Relaxed structures: amorphous SiO2/HfO2 with an oxide layer of 50% Be and 50% Sr

Each slab has the added oxide between SiO2 below and HfO2 above. Learned potentials melted, quenched and relaxed it. DFT then relaxed only its middle, for up to 12 steps.

A slab (Be4Hf24O104Si24Sr4), relaxed in r2SCAN:
160
Lattice="10.5 0 0 0 10.5 0 0 0 28" pbc="T T F"
O 0.8 4.905 5.074
O 2.121 7.28 5.057
O 0.813 2.128 5.419
O 10.127 7.461 5.429
O 3.674 9.359 5.363
O 4.831 1.484 5.467
O 3.021 3.514 5.534
Si 0.868 6.426 5.641
O 6.137 9.443 5.698
Si 1.425 3.586 5.822
O 0.05 10.174 5.832
Si 4.831 10.38 5.941
Si 3.241 7.932 6.029
Si 4.372 2.923 6.223
O 5.405 4.219 6.207
O 4.287 6.705 6.214
Si 9.913 8.779 6.382
O 6.742 6.724 6.45
Si 0.687 0.964 6.569
O 8.355 8.876 6.612
Si 6.857 8.357 6.694
Si 5.452 5.758 6.821
O 7.551 2.907 6.963
O 2.126 0.716 7.311
O 1.055 6.288 7.26
O 1.073 3.748 7.397
O 2.691 8.242 7.547
O 4.603 10.493 7.534
O 10.264 1.556 7.793
O 4.023 2.496 7.766
O 0.096 8.623 7.844
Si 1.317 7.613 8.15
O 7.379 0.49 8.227
Si 3.498 0.993 8.164
Si 7.497 2.079 8.223
O 6.269 8.581 8.18
O 5.309 5.519 8.427
Si 0.381 2.865 8.552
O 9.672 3.782 9.105
Si 6.842 9.784 9.173
O 1.502 6.958 9.618
O 3.181 0.555 9.689
O 1.36 2.621 9.81
O 7.452 2.658 9.752
Si 5.261 6.145 9.906
O 4.177 7.375 10.031
O 8.072 9.343 10.145
O 5.776 10.487 10.17
Si 8.778 3.364 10.381
O 6.751 6.574 10.357
Si 2.685 7.347 10.666
O 4.83 5.094 11.043
O 2.119 8.831 11.014
O 9.63 2.189 11.149
Si 2.673 10.356 11.077
O 8.595 4.77 11.184
Si 0.816 2.267 11.315
O 1.471 0.798 11.643
Si 7.668 6.093 11.611
Si 8.155 9.011 11.739
O 2.652 6.181 11.828
O 8.634 7.425 11.784
Si 5.509 10.492 11.771
O 3.976 10.044 11.996
O 6.553 9.304 12.313
Si 3.97 5.194 12.435
O 5.532 1.459 12.479
O 0.925 3.306 12.496
Sr 0.277 5.632 12.469
O 3.72 3.593 12.644
O 9.037 9.874 12.743
O 7.031 5.742 13.003
Si 4.408 2.324 13.415
O 4.355 5.934 13.775
O 3.271 1.365 13.96
Sr 9.998 1.76 14.065
Be 8.001 5.103 14.219
Be 8.448 9.611 14.206
O 8.149 3.467 14.284
O 9.442 5.809 14.257
Sr 6.095 7.598 14.463
O 5.284 2.897 14.633
O 7.723 0.319 14.855
O 8.412 8.278 14.88
O 1.086 0.466 15.238
Be 2.49 1.084 15.206
Be 9.094 6.94 15.241
Hf 7.055 2.251 15.308
O 7.228 5.819 15.604
Sr 4.409 4.906 16.171
O 8.947 1.594 16.557
O 3.043 1.103 16.7
O 2.403 6.394 16.705
O 9.751 6.558 16.747
O 2.378 3.708 16.781
O 6.117 1.042 16.874
O 6.64 3.563 16.854
O 6.149 8.98 16.872
O 9.79 3.952 16.991
O 2.86 9.079 16.972
O 9.796 9.393 17.038
Hf 1.149 10.251 17.098
Hf 7.944 10.338 17.119
Hf 8.115 5.05 17.194
Hf 0.975 5.122 17.314
Hf 4.514 10.31 17.41
O 4.666 6.587 18.063
O 0.886 1.314 18.287
Hf 2.777 7.528 18.328
Hf 9.605 2.416 18.376
Hf 2.746 2.535 18.361
Hf 9.772 7.808 18.425
Hf 6.173 2.414 18.515
O 7.859 6.525 18.498
Hf 6.205 7.711 18.509
O 7.93 1.165 18.729
O 4.45 1.183 18.817
O 4.481 3.692 18.788
O 0.932 6.496 18.784
O 7.99 9.027 18.844
O 1.027 3.779 18.933
O 7.99 3.767 18.927
O 1.033 8.983 18.851
O 4.508 8.992 18.964
O 2.734 2.604 20.552
O 6.231 2.605 20.554
O 9.733 2.6 20.556
O 9.732 7.849 20.567
O 2.733 7.852 20.568
O 6.231 7.853 20.569
O 2.733 5.13 20.753
O 6.238 5.13 20.758
O 9.735 5.128 20.754
O 2.733 10.378 20.756
O 6.236 10.378 20.758
O 9.734 10.373 20.761
Hf 0.984 4.015 21.038
Hf 4.484 4.018 21.038
Hf 7.986 4.016 21.042
Hf 0.985 9.263 21.052
Hf 4.484 9.265 21.052
Hf 7.982 9.263 21.054
Hf 9.735 1.349 22.14
Hf 2.735 1.354 22.138
Hf 6.234 1.353 22.139
Hf 2.734 6.597 22.148
Hf 6.236 6.599 22.149
Hf 9.736 6.596 22.148
O 0.987 2.644 22.509
O 4.48 2.646 22.509
O 7.98 2.642 22.511
O 0.984 7.891 22.523
O 4.483 7.891 22.523
O 7.979 7.89 22.525
O 0.984 0.205 22.57
O 4.484 0.207 22.569
O 7.984 0.204 22.573
O 0.983 5.45 22.569
O 7.989 5.449 22.572
O 4.484 5.451 22.567

A slab (Be4Hf24O104Si24Sr4), relaxed in r2SCAN:
160
Lattice="10.5 0 0 0 10.5 0 0 0 28" pbc="T T F"
O 8.537 1.519 5.124
O 7.318 6.586 5.226
O 7.627 9.33 5.16
O 8.149 4.062 5.399
O 9.685 7.836 5.356
O 0.241 3.421 5.467
O 1.026 5.926 5.63
Si 9.214 2.897 5.783
O 5.529 4.662 5.771
Si 8.112 7.9 5.79
Si 7.677 0.293 5.855
O 2.837 4.144 6.018
Si 7.079 5.138 5.96
Si 0.442 7.311 6.209
O 6.146 0.677 6.288
Si 1.261 4.443 6.268
O 1.574 8.473 6.475
Si 4.309 4.074 6.696
O 4.557 2.524 7.009
O 8.451 0.153 7.272
O 9.367 2.627 7.381
O 7.882 7.853 7.411
Si 5.653 1.527 7.607
O 7.405 5.312 7.552
O 10.353 6.924 7.659
O 3.285 7.091 7.772
O 0.984 4.418 7.887
Si 2.449 8.462 7.858
Si 8.473 1.536 8.141
O 4.376 4.827 8.131
O 7.002 2.208 8.211
O 3.362 9.729 8.206
Si 7.291 6.694 8.4
O 5.745 7.101 8.549
Si 4.351 6.326 8.707
O 5.289 0.638 8.856
Si 10.465 7.716 9.129
O 1.431 8.355 9.1
O 0.913 2.205 9.179
Si 0.789 3.82 9.337
Si 3.976 0.015 9.482
O 9.364 8.847 9.569
O 8.749 0.964 9.669
O 7.977 6.271 9.819
O 9.792 4.132 9.953
O 3.17 1.26 10.139
O 1.996 4.433 10.212
O 4.001 6.144 10.26
O 10.458 6.58 10.279
Si 1.566 1.444 10.443
Si 8.655 10.011 10.468
Si 9.244 5.558 10.588
O 1.099 10.412 10.636
O 4.458 9.588 10.685
O 7.129 9.546 10.86
Si 2.982 5.27 11.177
O 1.292 2.309 11.743
Si 5.721 9.443 11.698
O 9.43 10.352 11.88
O 9.062 5.195 12.144
Si 0.548 9.906 12.101
O 3.793 4.215 12.174
O 2.27 6.252 12.162
O 0.586 8.343 12.327
O 5.286 8.057 12.407
Sr 9.53 2.561 12.457
Be 1.08 6.975 12.65
O 5.693 0.091 12.862
Sr 3.295 1.596 13.001
O 1.346 0.068 13.312
O 8.435 7.51 13.483
Si 4.289 4.572 13.713
O 5.023 5.994 13.826
Si 4.88 7.585 13.913
O 0.644 6.411 14.046
O 5.32 3.41 14.087
Hf 9.145 5.658 14.164
O 7.963 4.095 14.519
Be 1.385 5.079 14.478
O 9.653 1.635 14.62
O 0.173 4.113 14.566
Be 6.754 3.141 14.652
O 2.954 4.591 14.73
O 6.144 8.277 14.736
Si 7.781 8.114 14.804
O 3.641 8.158 14.763
Hf 5.91 0.077 14.896
Sr 1.138 8.759 14.915
O 4.146 0.885 15.095
O 8.022 9.677 15.212
Be 9.979 2.97 15.313
O 6.962 1.707 15.352
O 8.222 6.925 15.832
Hf 8.956 0.772 16.257
O 4.976 6.385 16.713
O 10.339 9.916 16.735
O 9.769 2.694 16.85
O 0 6.333 16.804
O 2.522 6.5 16.8
O 2.536 9.843 16.793
O 5.232 9.793 16.758
O 4.414 2.921 16.854
Hf 3.665 4.744 16.965
Hf 3.767 1.047 17.112
Hf 3.641 8.145 17.055
O 7.601 0.632 17.817
Hf 8.853 6.647 17.816
O 1.989 1.445 18.021
O 2.007 4.339 18.027
O 7.477 5.222 18.084
Sr 6.635 2.906 18.16
O 7.327 8.007 18.219
Hf 1.011 10.001 18.327
Hf 0.533 2.914 18.421
Hf 1.188 6.345 18.378
Hf 5.936 6.391 18.443
Hf 6.349 9.798 18.467
O 2.119 8.201 18.555
O 4.903 0.894 18.801
O 4.703 4.8 18.808
O 4.794 8.163 18.821
O 10.106 4.775 18.924
O 10.072 7.899 18.903
O 10.177 1.079 18.956
O 0.789 2.862 20.54
O 6.036 2.867 20.519
O 0.787 6.367 20.543
O 6.035 6.371 20.522
O 0.789 9.869 20.541
O 6.034 9.878 20.518
O 3.507 2.869 20.723
O 8.761 2.864 20.727
O 3.505 6.371 20.719
O 8.762 6.367 20.73
O 3.505 9.87 20.721
O 8.761 9.867 20.725
Hf 4.624 1.12 21.002
Hf 9.879 1.115 21.022
Hf 4.623 4.62 21.003
Hf 9.876 4.615 21.024
Hf 4.622 8.122 21
Hf 9.877 8.118 21.024
Hf 2.043 2.866 22.122
Hf 7.284 2.865 22.108
Hf 2.044 6.368 22.122
Hf 7.285 6.368 22.109
Hf 2.044 9.868 22.123
Hf 7.285 9.869 22.107
O 0.748 1.12 22.499
O 3.193 1.117 22.539
O 5.992 1.124 22.479
O 8.434 1.114 22.541
O 0.747 4.617 22.499
O 3.191 4.62 22.537
O 5.991 4.622 22.476
O 8.431 4.615 22.54
O 0.748 8.119 22.499
O 3.192 8.118 22.538
O 5.992 8.127 22.472
O 8.432 8.118 22.542

A slab (Be4Hf24O104Si24Sr4), relaxed in r2SCAN:
160
Lattice="10.5 0 0 0 10.5 0 0 0 28" pbc="T T F"
O 0.289 7.352 5.123
O 8.168 8.371 5.121
O 7.539 0.433 5.281
O 8.546 5.795 5.33
O 2.95 8.216 5.328
O 5.524 9.154 5.253
O 7.878 3.098 5.657
Si 9.219 7.242 5.656
Si 7.068 9.426 5.723
O 3.415 0.221 5.983
O 9.895 1.526 6.05
O 10.325 4.081 6.028
Si 1.636 7.568 6.049
Si 4.06 9.236 5.982
Si 8.732 4.411 6.149
Si 8.265 1.59 6.158
O 1.94 2.366 6.176
Si 0.412 2.685 6.593
O 2.099 6.208 6.822
Si 2.875 1.327 7.027
O 1.203 8.597 7.239
O 9.375 7.399 7.273
O 7.112 9.356 7.355
O 4.313 8.902 7.533
O 7.849 1.303 7.737
O 4.19 2.051 7.673
O 8.316 4.594 7.693
Si 10.303 8.498 8.036
O 9.588 9.929 7.987
O 6.413 6.755 8.066
O 1.874 0.763 8.217
O 0.317 2.795 8.222
O 5.764 4.244 8.222
O 3.12 4.274 8.247
Si 2.657 5.803 8.296
Si 8.041 10.284 8.322
Si 7.001 5.243 8.479
Si 5.118 7.74 8.483
Si 4.426 3.384 8.575
O 3.954 6.67 8.752
Si 1.032 1.757 9.252
O 1.469 5.871 9.416
O 10.359 8.041 9.54
O 5.468 8.397 9.924
O 7.745 10.109 9.864
O 7.449 5.211 10.03
O 4.556 3.016 10.145
O 10.351 1.235 10.239
O 2.077 2.457 10.308
Si 0.909 7.129 10.293
O 2.236 8.051 10.52
Si 3.5 2.315 11.169
O 8.948 3.346 11.217
Si 7.883 4.562 11.446
O 3.953 0.832 11.524
Si 5.576 8.388 11.535
Si 8.019 9.847 11.457
Si 9.659 1.886 11.601
O 0.23 6.597 11.622
O 8.84 8.551 11.792
Si 2.686 8.109 12.047
O 6.485 9.634 12.045
O 8.548 0.779 12.058
Sr 1.272 4.442 12.095
O 5.821 6.985 12.228
O 4.105 8.922 12.167
Be 9.387 7.186 12.308
O 6.609 4.093 12.364
O 8.403 5.813 12.407
O 3.324 3.081 12.58
O 0.239 2.255 12.71
O 2.935 6.655 12.659
Be 4.141 10.434 12.698
O 1.572 8.967 12.84
Hf 6.594 5.748 13.632
Sr 5.406 2.591 14.002
O 9.95 7.589 13.983
O 4.104 0.3 14.194
Si 0.766 8.541 14.194
Sr 1.829 1.689 14.347
O 1.784 4.888 14.403
Hf 3.103 6.264 14.615
O 7.387 7.333 14.732
O 4.823 5.056 14.8
O 0.416 9.973 14.849
O 7.646 4.581 14.921
Be 8.888 7.212 15.055
O 1.825 7.821 15.192
O 4.742 8.107 15.162
Be 6.169 7.702 15.644
Hf 4.438 9.929 16.013
O 5.579 1.074 16.383
O 3.035 3.099 16.439
O 0.091 1.531 16.537
Sr 0.727 4.635 16.481
O 9.283 6.51 16.453
O 2.643 0.244 16.645
O 2.867 5.936 16.735
Hf 7.731 4.976 16.817
O 6.074 6.4 16.767
O 6.482 9.089 16.824
Hf 0.692 10.12 16.826
Hf 4.367 4.537 17.073
O 9.223 9.323 17.071
O 6.233 3.647 17.189
O 9.048 3.67 17.473
Si 7.774 9.643 17.695
O 4.115 8.436 17.928
O 0.955 8.419 17.983
Hf 2.689 1.896 18.134
Hf 5.848 1.872 18.178
Hf 10.023 2.217 18.318
Hf 2.539 7.192 18.276
Hf 9.612 7.341 18.298
O 7.687 0.629 18.421
Hf 5.867 7.49 18.381
O 1.147 3.207 18.5
O 4.258 3.165 18.602
O 4.343 0.638 18.741
O 0.729 6.037 18.689
O 7.912 5.965 18.725
O 0.88 0.574 18.75
O 4.388 5.928 18.758
O 7.749 8.494 18.851
O 2.592 1.789 20.378
O 6.089 1.786 20.377
O 9.592 1.784 20.377
O 2.585 7.037 20.373
O 6.091 7.035 20.375
O 9.594 7.034 20.375
O 2.59 4.511 20.568
O 6.092 4.509 20.568
O 9.591 4.506 20.564
O 2.592 9.763 20.569
O 6.091 9.759 20.567
O 9.591 9.758 20.566
Hf 0.842 0.379 20.86
Hf 4.342 0.38 20.861
Hf 7.842 0.377 20.859
Hf 0.84 5.628 20.857
Hf 4.341 5.626 20.856
Hf 7.843 5.626 20.857
Hf 2.591 3.043 21.961
Hf 6.091 3.041 21.96
Hf 9.591 3.042 21.959
Hf 2.59 8.291 21.957
Hf 6.091 8.292 21.956
Hf 9.591 8.291 21.958
O 0.841 1.751 22.332
O 4.342 1.752 22.333
O 7.841 1.75 22.329
O 0.841 7 22.331
O 4.337 7.001 22.324
O 7.843 7 22.327
O 0.839 4.193 22.386
O 4.34 4.193 22.386
O 7.843 4.192 22.387
O 0.84 9.442 22.387
O 4.341 9.441 22.386
O 7.84 9.441 22.386

A slab (Be4Hf24O104Si24Sr4), relaxed in r2SCAN:
160
Lattice="10.5 0 0 0 10.5 0 0 0 28" pbc="T T F"
O 8.62 4.161 5.042
O 5.714 4.137 5.234
O 0.747 5.16 5.2
O 2.702 7.331 5.327
O 5.277 7.773 5.514
O 3.892 2.138 5.662
Si 7.195 4.681 5.712
O 7.341 6.293 5.651
O 3.81 9.864 5.839
Si 10.064 4.243 5.862
Si 2.022 5.938 5.917
O 3.202 4.806 5.95
Si 4.367 3.67 6.085
Si 3.845 8.242 6.082
O 0.061 2.708 6.211
O 7.486 8.92 6.3
Si 6.628 7.547 6.368
O 9.301 0.423 6.48
Si 3.911 0.792 6.62
Si 8.727 9.537 7.131
O 9.757 8.275 7.213
Si 9.943 1.676 7.335
O 7.202 4.192 7.25
O 9.688 4.899 7.313
O 1.394 6.51 7.299
O 2.667 0.768 7.631
O 5.21 1.019 7.616
O 4.679 3.568 7.674
O 3.847 7.892 7.686
O 6.277 7.185 7.935
Si 0.535 7.675 8.02
Si 8.517 4.153 8.17
O 8.979 2.593 8.287
O 1.433 8.998 8.264
O 0.371 0.977 8.466
Si 5.148 2.332 8.603
O 8.257 10.079 8.582
Si 1.675 0.043 8.668
Si 4.896 7.31 8.792
O 0.086 7.056 9.45
O 6.386 2.914 9.519
O 8.343 5.062 9.46
O 4.399 6.052 9.643
O 4.781 8.847 9.667
O 4.458 1.372 9.789
O 2.49 10.344 10.078
Si 8.322 10.171 10.176
Si 4.145 10.29 10.2
O 7.97 1.165 10.645
O 9.828 9.776 10.652
O 2.072 5.991 10.919
Si 0.582 6.601 10.909
Si 7.069 2.462 10.951
O 7.331 9.147 10.959
Si 8.29 5.174 11.063
Si 3.71 5.825 11.15
O 8.049 3.623 11.545
O 9.881 5.608 11.512
O 7.169 6.121 11.626
O 4.595 10.294 11.784
O 3.921 4.438 11.923
O 0.712 7.894 11.903
O 5.961 2.107 12.088
O 4.467 6.919 12.076
Si 10.251 9.195 12.11
Be 6.017 6.807 12.409
Si 7.385 9.009 12.601
Si 5.546 0.703 12.785
O 8.947 8.727 12.947
O 0.578 10.29 12.904
O 6.978 10.487 13.168
O 6.414 7.987 13.307
Sr 3.106 8.774 13.495
Hf 4.063 4.658 13.969
Sr 10.318 4.697 14.015
O 4.779 0.686 14.164
O 2.867 6.222 14.273
O 3.204 2.917 14.392
O 5.959 5.051 14.393
Si 0.544 0.392 14.458
O 10.21 1.783 14.56
O 2.13 0.475 14.675
Be 3.483 1.31 14.807
O 10.284 9.734 15.345
O 9.946 6.733 15.402
O 8.595 3.706 15.504
Be 9.121 2.2 15.604
Be 9.603 8.224 15.652
O 3.173 8.612 15.843
O 1.068 4.466 15.977
Hf 7.052 4.8 16.052
Sr 6.4 10.328 16.1
Hf 2.963 6.742 16.249
O 3.833 4.716 16.278
O 3.782 1.406 16.4
Hf 2.528 3.08 16.385
O 8.51 1.251 16.678
O 8.554 8.704 16.79
O 1.161 1.666 17.15
Hf 10.309 5.511 17.213
O 8.2 5.915 17.268
O 4.742 6.759 17.283
O 6.194 3.788 17.445
O 1.337 6.82 17.435
Hf 3.014 10.336 17.52
Hf 9.856 10.367 17.504
O 1.135 9.511 17.577
O 4.876 9.676 17.725
O 10.32 3.813 18.327
O 2.88 3.487 18.353
Hf 4.543 4.884 18.396
Hf 8.216 7.562 18.602
Sr 8.184 2.942 18.755
Hf 1.192 2.437 19.003
Hf 4.843 7.98 18.953
O 2.951 8.665 19.009
O 9.694 8.92 18.992
Hf 1.059 8.063 19.053
O 6.713 8.636 19.064
O 2.698 0.903 19.23
O 9.994 1.114 19.191
O 6.162 6.01 19.243
O 9.992 6.411 19.159
O 3.207 6.063 19.264
O 1.174 4.46 20.834
O 4.672 4.465 20.832
O 8.181 4.46 20.834
O 1.177 9.709 20.842
O 4.676 9.714 20.84
O 8.185 9.709 20.843
O 1.173 1.737 21.037
O 4.674 1.739 21.032
O 8.177 1.735 21.036
O 1.175 6.988 21.035
O 4.677 6.992 21.027
O 8.178 6.988 21.032
Hf 2.923 0.626 21.324
Hf 6.425 0.626 21.324
Hf 9.926 0.623 21.328
Hf 2.926 5.877 21.316
Hf 6.426 5.878 21.315
Hf 9.927 5.875 21.32
Hf 1.174 3.215 22.422
Hf 4.673 3.215 22.416
Hf 8.175 3.212 22.42
Hf 1.177 8.46 22.426
Hf 4.678 8.461 22.422
Hf 8.179 8.459 22.425
O 2.925 2.069 22.847
O 6.423 2.068 22.844
O 2.923 4.51 22.791
O 6.423 4.509 22.786
O 9.924 4.508 22.796
O 2.93 7.315 22.844
O 6.427 7.315 22.843
O 9.926 7.313 22.848
O 2.925 9.757 22.798
O 6.428 9.757 22.796
O 9.929 9.755 22.805
O 9.923 2.067 22.85

A slab (Be4Hf24O104Si24Sr4), relaxed in r2SCAN:
160
Lattice="10.5 0 0 0 10.5 0 0 0 28" pbc="T T F"
O 6.755 5.609 5.167
O 3.919 6.022 5.157
O 9.316 6.219 5.175
O 10.026 8.776 5.174
O 8.464 3.611 5.342
O 1.366 6.71 5.34
O 8.96 0.891 5.556
Si 8.218 5.173 5.741
Si 10.4 7.28 5.742
Si 5.292 5.45 5.841
O 2.693 2.35 5.854
O 5.055 3.831 5.908
O 0.951 0.298 6.021
Si 9.948 10.167 6.024
Si 2.692 6.386 6.192
Si 8.991 2.382 6.261
O 4.995 1.237 6.549
Si 4.161 2.634 6.526
O 0.071 2.704 6.533
Si 1.38 1.749 6.62
O 3.12 7.67 7.086
O 5.401 6.365 7.208
O 5.299 9.043 7.16
O 2.547 5.173 7.285
O 8.339 5.241 7.36
O 10.437 7.407 7.372
O 9.418 9.768 7.522
O 8.08 2.36 7.615
Si 5.199 0.071 7.675
Si 4.609 7.704 7.743
O 3.86 3.095 8.048
O 1.715 1.569 8.183
O 6.625 0.3 8.382
Si 9.597 8.398 8.372
Si 3.162 4.442 8.613
O 8.208 7.57 8.641
O 3.906 0.121 8.653
Si 8.342 5.941 8.8
Si 7.561 1.511 8.899
Si 2.408 0.445 9.113
O 1.858 9.413 9.101
O 4.981 7.673 9.319
O 4.348 5.199 9.399
O 6.914 5.628 9.533
O 8.637 0.736 9.832
O 6.672 2.466 9.843
O 2.008 4.423 9.751
O 9.476 5.525 9.859
O 10.242 8.437 9.862
Si 5.472 6.188 9.972
Si 1.305 8.477 10.309
O 1.998 7.029 10.424
O 2.158 1.046 10.575
Si 2.029 5.474 11.027
Si 8.713 0.412 11.438
Si 6.286 2.11 11.405
O 9.246 3.368 11.388
Si 9.633 4.942 11.376
O 5.255 0.949 11.546
O 5.433 6.622 11.506
Sr 5.863 9.13 11.456
O 1.554 9.295 11.719
Si 1.321 0.448 11.819
O 10.239 0.642 11.831
O 0.628 5.293 11.829
O 3.22 5.241 12.048
O 8.118 9.543 11.969
O 7.773 1.609 12.158
O 6.475 3.557 12.168
Be 4.361 6.212 12.537
Si 8.09 3.439 12.607
O 8.585 5.254 12.624
O 1.847 1.226 13.074
O 4.289 6.667 13.94
O 8.403 3.285 14.181
Sr 3.601 4.429 14.631
O 3.673 0.677 14.689
Si 2.108 1.064 14.67
Sr 3.438 8.704 14.666
Sr 8.95 8.721 14.66
Hf 8.679 5.279 14.934
O 7.33 6.702 14.945
O 6.281 0.249 15.011
O 5.746 2.698 15.059
O 10.177 6.612 15.051
Be 4.979 1.271 15.202
Be 6.984 1.682 15.161
O 1.249 10.319 15.224
O 1.878 2.529 15.322
O 2.377 7.856 16.467
O 7.557 1.632 16.621
O 9.869 4.64 16.607
O 7.375 4.799 16.568
O 2 4.987 16.634
O 4.841 4.972 16.718
Hf 6.281 6.746 16.749
O 4.964 8.467 16.673
O 7.531 8.62 16.651
O 10.338 8.74 16.839
Be 0.805 10.219 16.814
O 10.459 1.312 16.946
O 4.848 1.377 16.909
Hf 0.811 6.742 16.881
Hf 0.808 3.183 16.965
Hf 6.081 3.228 17.13
Hf 6.193 10.152 17.054
O 2.253 10.265 17.786
O 2.345 2.986 18.216
Hf 3.42 5.011 18.243
Hf 3.434 8.315 18.177
Hf 3.44 1.268 18.349
Hf 8.875 1.417 18.27
Hf 8.657 4.888 18.297
O 7.554 6.68 18.276
Hf 8.864 8.566 18.261
O 7.559 10.294 18.5
O 7.546 3.202 18.575
O 2.235 6.664 18.602
O 4.787 6.702 18.619
O 10.053 6.658 18.573
O 4.801 3.247 18.732
O 10.105 3.236 18.725
O 4.763 10.092 18.726
O 10.009 10.206 18.849
O 3.654 1.431 20.384
O 8.905 1.436 20.382
O 3.658 4.932 20.385
O 8.908 4.937 20.383
O 3.66 8.437 20.387
O 8.911 8.429 20.385
O 0.929 1.431 20.578
O 6.179 1.432 20.581
O 0.933 4.932 20.58
O 6.183 4.933 20.579
O 0.938 8.431 20.578
O 6.185 8.43 20.58
Hf 5.065 3.183 20.868
Hf 10.315 3.182 20.865
Hf 5.069 6.681 20.869
Hf 10.317 6.682 20.869
Hf 5.066 10.18 20.869
Hf 10.318 10.18 20.865
Hf 2.4 1.43 21.967
Hf 7.65 1.432 21.966
Hf 2.401 4.929 21.968
Hf 7.652 4.932 21.968
Hf 2.404 8.43 21.97
Hf 7.654 8.431 21.968
O 3.692 3.181 22.337
O 8.942 3.184 22.334
O 3.695 6.679 22.338
O 8.946 6.681 22.34
O 3.695 10.182 22.342
O 8.944 10.184 22.333
O 1.251 3.179 22.394
O 6.502 3.183 22.395
O 1.254 6.682 22.398
O 6.505 6.681 22.397
O 1.253 10.179 22.394
O 6.504 10.18 22.395

A slab (Be4Hf24O104Si24Sr4), relaxed in r2SCAN:
160
Lattice="10.5 0 0 0 10.5 0 0 0 28" pbc="T T F"
O 10.116 6.56 5.142
O 10.09 9.16 5.073
O 9.346 1.275 5.157
O 9.196 4.045 5.289
O 2.081 8.043 5.382
Si 0.441 7.893 5.654
O 7.469 5.895 5.823
Si 9.2 10.285 5.849
Si 9.087 5.543 5.934
O 7.614 9.796 5.945
O 4.703 9.292 5.973
O 5.853 1.203 6.139
Si 9.341 2.633 6.078
O 4.55 5.86 6.13
Si 3.198 8.731 6.455
Si 6.062 10.117 6.484
O 5.995 3.833 6.6
Si 6.083 5.442 6.596
O 0.166 2.857 6.98
O 2.293 9.936 7.049
Si 6.465 2.39 7.082
O 8.076 2.392 7.058
Si 3.392 6.002 7.331
O 0.282 7.858 7.296
O 10.027 10.475 7.254
O 1.754 5.787 7.397
O 9.614 5.577 7.511
O 3.493 7.612 7.607
Si 1.002 10.329 7.948
O 6.267 6.156 8.039
Si 0.398 6.431 8.106
O 6.15 9.936 8.101
O 3.85 4.76 8.3
O 1.461 1.271 8.53
Si 0.568 2.601 8.522
O 6.029 2.026 8.6
O 1.532 3.731 9.155
Si 6.344 0.571 9.271
O 0.817 9.461 9.277
O 9.731 2.419 9.392
Si 6.559 6.6 9.544
Si 3.046 4.125 9.63
O 8.041 7.313 9.624
O 0.017 6.266 9.662
O 7.836 0.592 9.918
O 3.805 2.806 10.193
O 5.135 0.45 10.336
O 2.161 7.542 10.3
O 5.512 7.572 10.348
Si 9.09 1.463 10.531
O 6.669 5.239 10.473
Si 9.331 6.942 10.527
Si 1.094 8.671 10.613
O 2.866 5.064 10.939
O 10.198 0.558 11.231
Si 4.618 1.765 11.156
O 10.095 8.204 11.198
Be 2.397 6.464 11.347
O 8.553 2.539 11.625
O 5.955 2.513 11.729
O 8.772 6.08 11.8
Si 5.6 8.079 11.925
O 1.688 9.531 11.921
Si 7.23 5.5 11.961
Be 0.875 0.473 12.157
O 6.532 9.307 12.249
O 3.771 1.373 12.432
Si 7.287 2.654 12.607
O 4.144 8.48 12.602
O 6.37 6.721 12.651
O 2.041 6.992 12.791
Sr 2.565 3.433 13.029
O 7.298 4.279 13.02
Si 2.54 8.493 13.033
O 1.198 1.309 13.373
Sr 8.467 8.512 13.418
O 7.42 1.595 13.816
Sr 5.13 0.029 14.005
O 4.392 4.735 14.122
O 2.254 9.285 14.42
Be 8.762 1.184 14.523
O 9.517 10.301 14.463
Hf 0.823 0.355 15.031
O 6.161 8.49 15.089
Sr 6.859 5.774 15.185
O 9.66 2.077 15.376
O 3.304 2.63 15.362
Si 4.419 3.839 15.412
O 8.958 7.26 15.388
O 5.915 3.393 15.831
O 1.342 1.35 16.71
O 8.246 4.526 16.801
O 3.817 4.566 16.804
O 0.747 9.426 16.837
O 0.997 6.907 16.899
O 4.148 9.703 16.912
Hf 9.609 8.044 16.977
Hf 6.007 8.565 16.965
O 7.959 9.464 17.048
Be 6.087 2.533 17.094
Hf 9.445 2.985 17.104
O 0.818 3.969 17.133
Hf 2.582 2.857 17.346
O 4.409 7.175 17.297
Hf 2.573 8.108 17.368
O 7.441 1.926 17.538
O 6.972 6.906 17.551
O 4.727 2.03 17.718
Hf 0.836 0.265 18.485
Hf 8.019 0.271 18.539
O 9.736 1.476 18.465
Hf 7.878 5.443 18.522
Hf 4.214 5.545 18.534
Hf 0.785 5.552 18.465
O 9.54 6.708 18.501
Hf 4.199 0.349 18.571
O 2.489 1.483 18.879
O 2.506 6.741 18.859
O 6.063 9.855 18.89
O 2.627 4.23 19.002
O 9.566 4.212 19.04
O 6.011 4.571 18.962
O 2.525 9.425 18.955
O 9.662 9.504 19.021
O 0.817 0.2 20.662
O 4.329 0.195 20.667
O 7.829 0.199 20.664
O 0.812 5.447 20.66
O 4.328 5.444 20.661
O 7.816 5.45 20.663
O 0.823 8.174 20.849
O 0.818 2.924 20.853
O 4.321 2.918 20.851
O 7.818 2.923 20.855
O 4.325 8.171 20.854
O 7.824 8.172 20.86
Hf 2.569 4.037 21.141
Hf 6.069 4.041 21.145
Hf 9.567 4.042 21.143
Hf 2.574 9.29 21.146
Hf 6.076 9.29 21.149
Hf 9.573 9.294 21.146
Hf 0.818 1.457 22.245
Hf 4.322 1.456 22.246
Hf 7.821 1.456 22.246
Hf 0.82 6.707 22.24
Hf 4.323 6.704 22.243
Hf 7.822 6.704 22.247
O 2.571 0.165 22.613
O 6.077 0.166 22.617
O 9.574 0.166 22.62
O 2.57 5.415 22.605
O 6.071 5.415 22.619
O 9.567 5.416 22.615
O 2.57 2.606 22.671
O 6.067 2.607 22.675
O 9.568 2.608 22.673
O 2.571 7.854 22.671
O 6.071 7.856 22.676
O 9.576 7.857 22.673
